Relaxed surfaces of VFeSi2O6 (P21/c)

Miller indices refer to the conventional cell with roughly a = 9.8 Å, b = 9.1 Å, c = 5.3 Å, beta = 109.0°. A slab's termination, or an adsorbate's site, needn't be the most stable one. Unless it was free, the lattice is the bulk crystal's, which may come from another functional.

A (010) slab (8 Fe, 48 O, 16 Si and 8 V atoms), relaxed in r2SCAN+U:
80
Lattice="3.0488 9.3021 0 -10.3957 0 0 0 0 23.5778" pbc="T T F"
O -6.982 1.055 7.33
O -1.633 1.086 7.296
Fe -8.3 2.353 7.417
O 0.647 3.524 7.413
Fe -2.953 2.391 7.53
O -4.479 3.49 7.458
Si -6.526 0.381 8.713
Si -1.28 0.379 8.689
Si -5.151 4.147 8.746
Si 0.026 4.164 8.735
O -3.428 8.075 8.732
O 1.799 8.076 8.732
O -5.208 5.749 8.808
O -0.031 5.762 8.814
V -6.896 6.928 8.876
V -1.731 6.935 8.87
O -6.736 3.637 9.043
O -1.562 3.643 9.036
O -5.06 0.939 9.248
O 0.161 0.938 9.295
O -2.461 0.955 9.704
O -7.62 0.925 9.823
O -4.167 3.628 10.02
O 1.035 3.622 9.975
Si -3.89 0.448 10.297
Si -7.792 4.077 10.263
Si -2.597 4.083 10.284
O -7.79 5.705 10.285
O -2.585 5.709 10.302
V -4.313 6.955 10.335
V 0.888 6.963 10.326
O -0.857 8.124 10.323
Si -9.073 0.432 10.351
O -6.058 8.109 10.354
O -7.302 3.395 11.623
O -2.086 3.39 11.628
O -4.102 1.158 11.723
Fe -5.589 2.438 11.688
Fe -0.383 2.431 11.695
O -9.309 1.143 11.772
O -3.338 8.165 11.809
O 1.848 8.179 11.803
Fe -7.041 6.876 11.908
Fe -1.815 6.897 11.907
O -5.307 5.93 11.977
O -0.099 5.931 11.971
V -3.071 2.34 13.246
Si -3.383 8.872 13.243
Si 1.812 8.876 13.244
O -6.496 1.194 13.263
O -1.305 1.197 13.273
V -8.264 2.341 13.254
O -4.785 3.598 13.286
O 0.417 3.599 13.287
Si -4.777 5.228 13.306
Si 0.425 5.229 13.304
O -8.389 5.667 13.55
O -3.195 5.664 13.55
O -7.253 8.329 14.028
O -2.054 8.328 14.034
O -4.656 8.34 14.104
O 0.543 8.339 14.109
O -5.812 5.657 14.564
O -0.612 5.657 14.559
V -5.638 2.382 14.725
V -0.437 2.385 14.729
O -7.341 3.55 14.769
O -2.144 3.547 14.764
Si -7.417 5.153 14.834
Si -2.217 5.15 14.83
O -9.128 1.221 14.872
O -3.933 1.221 14.866
Si -5.988 8.919 14.908
Si -0.788 8.92 14.912
O -8.11 5.815 16.106
O -2.906 5.815 16.103
Fe -4.451 6.904 16.056
Fe 0.743 6.907 16.063
O -5.808 8.188 16.321
O -0.611 8.195 16.327

A (010) slab with CO added as an adsorbate (1 C, 8 Fe, 49 O, 16 Si and 8 V atoms), relaxed in r2SCAN+U with the first 24 atoms held:
82
Lattice="3.0488 9.3021 0 -10.3957 0 0 0 0 23.5778" pbc="T T F"
O -6.728 1.124 6.016
O -1.524 1.126 6.018
O -4.461 3.472 6.237
O 0.735 3.474 6.236
Fe -8.11 2.39 6.268
Fe -2.908 2.39 6.268
Si -6.598 0.379 7.426
Si -1.398 0.38 7.428
Si -5.161 4.141 7.499
Si 0.036 4.142 7.5
O -3.451 8.079 7.457
O 1.749 8.079 7.458
O -5.242 5.743 7.559
O -0.045 5.744 7.561
V -6.948 6.912 7.607
V -1.751 6.912 7.609
O -6.769 3.641 7.77
O -1.572 3.642 7.771
O -7.975 0.941 8.168
O -2.777 0.942 8.165
O -5.373 0.972 8.369
O -0.176 0.972 8.375
O -4.188 3.633 8.793
O 1.01 3.633 8.792
Si -7.799 4.072 9.029
Si -2.602 4.072 9.031
O -7.802 5.7 9.049
Si -9.205 0.415 9.096
Si -4.008 0.419 9.093
O -2.603 5.701 9.053
V -4.329 6.958 9.076
V 0.869 6.961 9.073
O -6.097 8.095 9.076
O -0.905 8.099 9.078
Fe -5.521 2.421 10.407
Fe -0.312 2.431 10.402
O -7.26 3.364 10.353
O -2.06 3.368 10.355
O -9.189 1.126 10.53
O -3.997 1.128 10.528
O 1.874 8.18 10.524
O -3.344 8.165 10.558
O -5.298 5.928 10.728
O -0.099 5.936 10.728
Fe -7.037 6.867 10.671
Fe -1.834 6.875 10.665
O -6.468 1.193 12.001
O -1.259 1.206 11.984
V -8.229 2.342 12.005
V -3.03 2.338 12.005
O -4.763 3.593 12.032
O 0.44 3.607 12.033
Si -3.387 8.872 11.996
Si 1.807 8.881 11.965
Si -4.769 5.221 12.055
Si 0.446 5.237 12.054
O -8.364 5.668 12.285
O -3.186 5.664 12.306
O 0.497 8.359 12.744
O -7.274 8.332 12.783
O -4.673 8.34 12.836
O -2.081 8.321 12.817
O -5.796 5.657 13.317
O -0.594 5.657 13.316
V -5.615 2.376 13.467
V -0.419 2.381 13.456
O -7.318 3.553 13.517
O -2.126 3.553 13.531
O -9.12 1.222 13.619
O -3.915 1.217 13.613
Si -7.407 5.156 13.585
Si -2.202 5.154 13.581
Si -0.767 8.911 13.633
Si -6 8.918 13.65
O -8.124 5.801 14.85
Fe -4.434 6.92 14.771
O -2.87 5.835 14.86
Fe 0.587 6.69 15.021
O -5.799 8.188 15.062
O -0.558 8.2 15.051
C -0.33 5.799 16.699
O -0.866 5.485 17.637

A (010) slab with CO added as an adsorbate (1 C, 8 Fe, 49 O, 16 Si and 8 V atoms), relaxed in r2SCAN+U with the first 24 atoms held:
82
Lattice="3.0488 9.3021 0 -10.3957 0 0 0 0 23.5778" pbc="T T F"
O -6.728 1.124 6.016
O -1.524 1.126 6.018
O -4.461 3.472 6.237
O 0.735 3.474 6.236
Fe -8.11 2.39 6.268
Fe -2.908 2.39 6.268
Si -6.598 0.379 7.426
Si -1.398 0.38 7.428
Si -5.161 4.141 7.499
Si 0.036 4.142 7.5
O -3.451 8.079 7.457
O 1.749 8.079 7.458
O -5.242 5.743 7.559
O -0.045 5.744 7.561
V -6.948 6.912 7.607
V -1.751 6.912 7.609
O -6.769 3.641 7.77
O -1.572 3.642 7.771
O -7.975 0.941 8.168
O -2.777 0.942 8.165
O -5.373 0.972 8.369
O -0.176 0.972 8.375
O -4.188 3.633 8.793
O 1.01 3.633 8.792
Si -7.798 4.072 9.03
Si -2.603 4.076 9.027
O -7.804 5.701 9.049
O -2.608 5.705 9.049
Si -9.204 0.415 9.096
Si -4.008 0.42 9.093
V -4.337 6.958 9.079
V 0.861 6.96 9.072
O -6.106 8.095 9.083
O -0.912 8.1 9.083
O -2.053 3.375 10.35
Fe -5.509 2.434 10.423
Fe -0.307 2.436 10.395
O -7.256 3.364 10.352
O -9.185 1.128 10.529
O -3.988 1.136 10.525
O 1.84 8.172 10.534
O -3.372 8.182 10.558
O -5.3 5.904 10.726
O -0.107 5.937 10.723
Fe -7.038 6.862 10.676
Fe -1.853 6.875 10.676
O -6.438 1.215 12.02
O -1.247 1.207 11.98
V -8.22 2.34 12.004
V -3.013 2.354 11.991
O 0.448 3.602 12.027
Si 0.44 5.232 12.045
Si -3.353 8.891 11.995
Si 1.849 8.887 11.965
O -4.769 3.575 12.086
Si -4.762 5.208 12.06
O -8.369 5.675 12.277
O -3.176 5.656 12.283
O -7.188 8.329 12.697
O -1.989 8.331 12.715
O -4.588 8.366 12.912
O 0.612 8.358 12.88
O -5.79 5.674 13.309
O -0.59 5.666 13.305
V -0.417 2.391 13.463
O -7.294 3.565 13.478
O -2.115 3.562 13.522
O -9.118 1.223 13.619
O -3.88 1.238 13.569
V -5.63 2.332 13.562
Si -7.393 5.164 13.567
Si -2.198 5.164 13.578
Si -5.969 8.921 13.647
Si -0.751 8.934 13.631
O -8.106 5.814 14.833
O -2.896 5.841 14.838
Fe -4.453 6.919 14.813
Fe 0.754 6.922 14.801
O -5.85 8.171 15.054
O -0.61 8.211 15.051
C -6.342 1.394 15.264
O -6.684 0.966 16.257

A (010) slab with H2O added as an adsorbate (8 Fe, 2 H, 49 O, 16 Si and 8 V atoms), relaxed in r2SCAN+U with the first 24 atoms held:
83
Lattice="3.0488 9.3021 0 -10.3957 0 0 0 0 23.5778" pbc="T T F"
O -6.728 1.124 6.016
O -1.524 1.126 6.018
O -4.461 3.472 6.237
O 0.735 3.474 6.236
Fe -8.11 2.39 6.268
Fe -2.908 2.39 6.268
Si -6.598 0.379 7.426
Si -1.398 0.38 7.428
Si -5.161 4.141 7.499
Si 0.036 4.142 7.5
O -3.451 8.079 7.457
O 1.749 8.079 7.458
O -5.242 5.743 7.559
O -0.045 5.744 7.561
V -6.948 6.912 7.607
V -1.751 6.912 7.609
O -6.769 3.641 7.77
O -1.572 3.642 7.771
O -7.975 0.941 8.168
O -2.777 0.942 8.165
O -5.373 0.972 8.369
O -0.176 0.972 8.375
O -4.188 3.633 8.793
O 1.01 3.633 8.792
Si -7.799 4.072 9.027
Si -2.603 4.073 9.029
O -7.806 5.702 9.044
O -2.607 5.702 9.05
Si -9.204 0.418 9.098
Si -4.009 0.42 9.093
V -4.338 6.954 9.072
V 0.868 6.963 9.078
O -6.107 8.097 9.082
O -0.903 8.099 9.078
Fe -5.506 2.438 10.432
Fe -0.321 2.421 10.408
O -7.255 3.379 10.353
O -2.058 3.37 10.353
O -9.187 1.129 10.533
O -3.987 1.126 10.528
O -3.359 8.182 10.514
O 1.865 8.158 10.584
O -5.299 5.914 10.734
O -0.105 5.943 10.723
Fe -7.033 6.849 10.662
Fe -1.851 6.876 10.668
Si -3.377 8.9 11.945
O -6.454 1.215 11.977
O -1.262 1.191 12.012
V -3.032 2.347 12.002
V -8.21 2.366 12.003
O 0.443 3.607 12.019
Si 0.44 5.234 12.043
Si 1.836 8.872 12.017
O -4.785 3.582 12.077
Si -4.774 5.204 12.066
O -8.374 5.678 12.288
O -3.188 5.66 12.304
O -2.033 8.33 12.702
O -7.243 8.341 12.841
O -4.648 8.354 12.804
O 0.57 8.329 12.89
O -5.798 5.683 13.324
O -0.593 5.662 13.306
V -0.408 2.397 13.459
O -7.343 3.578 13.546
O -2.111 3.551 13.522
O -3.891 1.226 13.59
O -9.087 1.253 13.616
V -5.661 2.318 13.582
Si -7.41 5.176 13.593
Si -2.197 5.15 13.579
Si -0.794 8.93 13.615
Si -5.945 8.955 13.64
Fe -4.422 6.9 14.741
O -8.114 5.882 14.84
Fe 0.698 6.927 14.786
O -2.877 5.82 14.855
O -0.699 8.209 15.048
O -5.656 8.305 15.085
O -6.293 1.056 15.237
H -7.186 0.692 15.355
H -5.667 0.407 15.59

A (010) slab (8 Fe, 48 O, 16 Si and 8 V atoms), relaxed in r2SCAN+U with the first 24 atoms held:
80
Lattice="3.0488 9.3021 0 -10.3957 0 0 0 0 23.5778" pbc="T T F"
O -6.728 1.124 6.016
O -1.524 1.126 6.018
O -4.461 3.472 6.237
O 0.735 3.474 6.236
Fe -8.11 2.39 6.268
Fe -2.908 2.39 6.268
Si -6.598 0.379 7.426
Si -1.398 0.38 7.428
Si -5.161 4.141 7.499
Si 0.036 4.142 7.5
O -3.451 8.079 7.457
O 1.749 8.079 7.458
O -5.242 5.743 7.559
O -0.045 5.744 7.561
V -6.948 6.912 7.607
V -1.751 6.912 7.609
O -6.769 3.641 7.77
O -1.572 3.642 7.771
O -7.975 0.941 8.168
O -2.777 0.942 8.165
O -5.373 0.972 8.369
O -0.176 0.972 8.375
O -4.188 3.633 8.793
O 1.01 3.633 8.792
Si -7.799 4.073 9.029
Si -2.602 4.072 9.03
O -7.803 5.702 9.049
Si -9.205 0.416 9.096
Si -4.007 0.418 9.093
O -2.605 5.701 9.052
V -4.333 6.959 9.074
V 0.865 6.96 9.074
O -6.106 8.096 9.081
O -0.908 8.098 9.079
Fe -5.511 2.43 10.405
Fe -0.314 2.428 10.404
O -7.256 3.367 10.352
O -2.058 3.366 10.353
O -9.187 1.128 10.529
O -3.99 1.128 10.528
O -3.36 8.174 10.549
O 1.842 8.168 10.55
O -5.296 5.933 10.724
O -0.1 5.935 10.724
Fe -7.039 6.868 10.676
Fe -1.846 6.869 10.674
O -6.451 1.204 11.999
O -1.253 1.201 11.997
V -8.221 2.343 12.004
V -3.022 2.342 12.004
O -4.751 3.599 12.028
O 0.445 3.6 12.027
Si -4.754 5.228 12.049
Si 0.442 5.229 12.047
Si -3.361 8.883 11.985
Si 1.838 8.881 11.984
O -8.368 5.67 12.285
O -3.168 5.669 12.286
O -7.209 8.327 12.739
O -2.012 8.329 12.736
O -4.609 8.356 12.884
O 0.589 8.355 12.882
O -5.785 5.662 13.306
O -0.587 5.661 13.307
V -5.609 2.391 13.471
V -0.411 2.389 13.469
O -7.314 3.56 13.517
O -2.115 3.559 13.518
O -9.107 1.224 13.617
O -3.91 1.224 13.619
Si -7.392 5.162 13.578
Si -2.194 5.161 13.579
Si -5.966 8.923 13.653
Si -0.769 8.923 13.651
O -8.089 5.831 14.842
O -2.891 5.831 14.843
Fe -4.439 6.917 14.81
Fe 0.76 6.918 14.806
O -5.814 8.184 15.065
O -0.617 8.185 15.063
